Relaxed structures: R32 Ni3S2(10-11) on Fm-3m Li2O(111)

3 cells of Ni3S2(10-11) on 5 of Li2O(111), with [10-1-2] along [1-21]; the film is strained by −2.2% and −5.0% in the plane and +4.0% along its normal. The learned potential PET-MAD placed the film on the substrate, for up to three pairs of terminations. DFT then relaxed up to 6 Å on each side of the interface, with the rest of the substrate held and the rest of the film rigid, and the same atoms of each slab alone.

The interface (70 Li, 27 Ni, 35 O and 18 S atoms), relaxed in r2SCAN+rVV10:
150
Lattice="0 5.5906 0 -8.0693 -2.7953 0 0 0 43.2" pbc="T T F"
Li -8.067 -0.934 6.705
Li -4.84 -0.934 6.705
Li -6.454 1.861 6.705
Li -3.226 1.861 6.705
Li -1.612 4.657 6.705
O -6.453 -0.001 7.332
O -3.225 -0.001 7.332
O -8.067 2.794 7.332
O -4.839 2.794 7.332
O -1.611 2.794 7.332
Li -6.451 -1.863 7.99
Li -8.065 0.932 7.99
Li -4.837 0.932 7.99
Li -1.61 0.932 7.99
Li -3.223 3.727 7.99
Li -6.455 -0.002 9.302
Li -3.227 -0.002 9.302
Li -4.841 2.793 9.302
Li -1.614 2.793 9.302
Li 0 5.588 9.302
O -6.451 -1.864 9.959
O -8.065 0.931 9.959
O -4.837 0.931 9.959
O -1.609 0.931 9.959
O -3.223 3.727 9.959
Li -8.068 -0.934 10.606
Li -4.841 -0.934 10.606
Li -6.454 1.862 10.606
Li -3.227 1.862 10.606
Li -1.613 4.657 10.606
Li -6.455 -1.863 11.911
Li -4.842 0.932 11.911
Li -1.614 0.932 11.911
Li -3.228 3.727 11.911
Li 0 3.727 11.911
O -4.842 -0.932 12.57
O -6.455 1.863 12.57
O -3.228 1.864 12.57
O 0 1.864 12.57
O -1.614 4.659 12.57
Li -6.455 0 13.229
Li -3.228 0 13.229
Li 0 0 13.229
Li -4.842 2.795 13.229
Li -1.614 2.795 13.229
Li -4.842 -0.932 14.547
Li -6.455 1.863 14.547
Li -3.228 1.864 14.547
Li 0 1.864 14.547
Li -1.614 4.659 14.547
O -6.455 0 15.206
O -3.228 0 15.206
O 0 0 15.206
O -4.842 2.795 15.206
O -1.614 2.795 15.206
Li -6.455 -1.863 15.864
Li -4.842 0.932 15.864
Li -1.614 0.932 15.864
Li -3.228 3.727 15.864
Li 0 3.727 15.864
Li -6.455 0 17.182
Li -3.228 0 17.182
Li 0 0 17.182
Li -4.842 2.795 17.182
Li -1.614 2.795 17.182
O -6.455 -1.863 17.841
O -4.842 0.932 17.841
O -1.614 0.932 17.841
O -3.228 3.727 17.841
O 0 3.727 17.841
Li -4.842 -0.932 18.5
Li -6.455 1.863 18.5
Li -3.228 1.864 18.5
Li 0 1.864 18.5
Li -1.614 4.659 18.5
Li -6.458 -1.867 19.816
Li -8.06 0.941 19.807
Li -4.843 0.927 19.814
Li -1.612 0.916 19.816
Li -3.235 3.737 19.806
O -4.845 -0.926 20.434
O -6.459 1.867 20.445
O -3.199 1.873 20.478
O -0.027 1.863 20.494
O -1.609 4.633 20.488
Li -6.481 0 21.118
Li -3.219 0.002 21.13
Li -4.822 2.796 21.105
Li -1.609 2.792 21.062
Li -0.009 5.584 21.144
Li -4.876 -0.918 22.383
Li -6.429 1.887 22.404
Li -8.058 -0.967 22.536
Li -3.225 1.857 22.503
Li -1.615 4.647 22.512
O -6.445 -0.007 23.041
O -3.234 0.004 23.039
O -4.844 2.812 23.016
O -8.064 2.763 23.104
O -1.63 2.81 23.43
Li -4.849 0.943 23.721
Li -6.411 -1.87 23.817
Li -7.892 0.963 23.806
Li -3.401 3.794 23.766
Li -1.645 0.776 23.922
Ni -1.627 3.005 25.415
S -2.869 -0.97 26.042
S -5.55 1.716 26.015
S -0.053 1.683 25.999
Ni -7.603 2.418 26.098
Ni -4.867 -0.317 26.176
Ni -1.587 0.48 27.019
Ni -4.213 3.115 27.01
Ni -6.967 0.355 27.116
Ni -2.156 3.843 28.016
Ni -7.589 -1.715 28.192
S -5.527 -1.027 28.159
Ni -4.905 1.106 28.199
S -2.856 1.794 28.183
S -0.155 4.583 28.175
Ni -4.881 -0.32 30.191
S -5.538 1.768 30.212
S -0.152 1.769 30.212
Ni -7.587 2.478 30.205
Ni -2.194 2.492 30.171
S -2.833 4.56 30.176
Ni -6.956 0.385 31.254
Ni -1.576 0.385 31.254
Ni -4.266 3.18 31.254
Ni -7.577 -1.713 32.314
S -5.536 -1.005 32.307
Ni -4.887 1.083 32.314
S -2.846 1.791 32.307
Ni -2.198 3.878 32.314
S -0.157 4.586 32.307
Ni -4.9 -0.372 34.328
Ni -7.59 2.424 34.328
Ni -2.21 2.424 34.328
S -5.526 1.747 34.357
S -0.147 1.748 34.357
S -2.837 4.543 34.357
Ni -6.941 0.386 35.443
Ni -1.561 0.386 35.443
Ni -4.251 3.181 35.443
Ni -7.468 -1.757 36.356
Ni -4.778 1.038 36.356
Ni -2.088 3.833 36.356
S -5.501 -0.963 36.528
S -2.811 1.832 36.528
S -0.121 4.628 36.528

The strained slab of R32 Ni3S2(10-11) alone (27 Ni and 18 S atoms), relaxed in r2SCAN+rVV10:
45
Lattice="0 5.5906 0 -8.0693 -2.7953 0 0 0 24" pbc="T T F"
S -5.502 1.69 6.701
S -0.122 1.689 6.701
S -2.812 4.485 6.701
Ni -4.773 -0.299 6.904
Ni -7.463 2.497 6.903
Ni -2.083 2.497 6.903
Ni -6.945 0.339 7.81
Ni -1.565 0.339 7.81
Ni -4.255 3.134 7.81
Ni -7.588 -1.712 8.93
S -5.53 -1.033 8.891
Ni -4.899 1.083 8.929
S -2.841 1.763 8.891
Ni -2.209 3.879 8.929
S -0.151 4.558 8.891
Ni -4.882 -0.348 10.937
Ni -7.572 2.447 10.937
Ni -2.193 2.447 10.937
S -5.526 1.739 10.953
S -0.147 1.739 10.953
S -2.837 4.534 10.953
Ni -6.951 0.351 12.003
Ni -1.571 0.351 12.003
Ni -4.261 3.146 12.003
Ni -7.572 -1.746 13.064
S -5.531 -1.038 13.057
Ni -4.882 1.049 13.064
S -2.841 1.757 13.057
Ni -2.192 3.844 13.064
S -0.151 4.552 13.057
Ni -4.894 -0.405 15.078
S -5.521 1.714 15.107
S -0.141 1.714 15.107
Ni -7.584 2.39 15.078
Ni -2.205 2.39 15.078
S -2.831 4.509 15.107
Ni -6.935 0.352 16.193
Ni -1.556 0.352 16.193
Ni -4.245 3.147 16.193
Ni -7.462 -1.791 17.106
Ni -4.772 1.005 17.106
Ni -2.083 3.8 17.106
S -5.495 -0.997 17.278
S -2.805 1.799 17.278
S -0.116 4.594 17.278
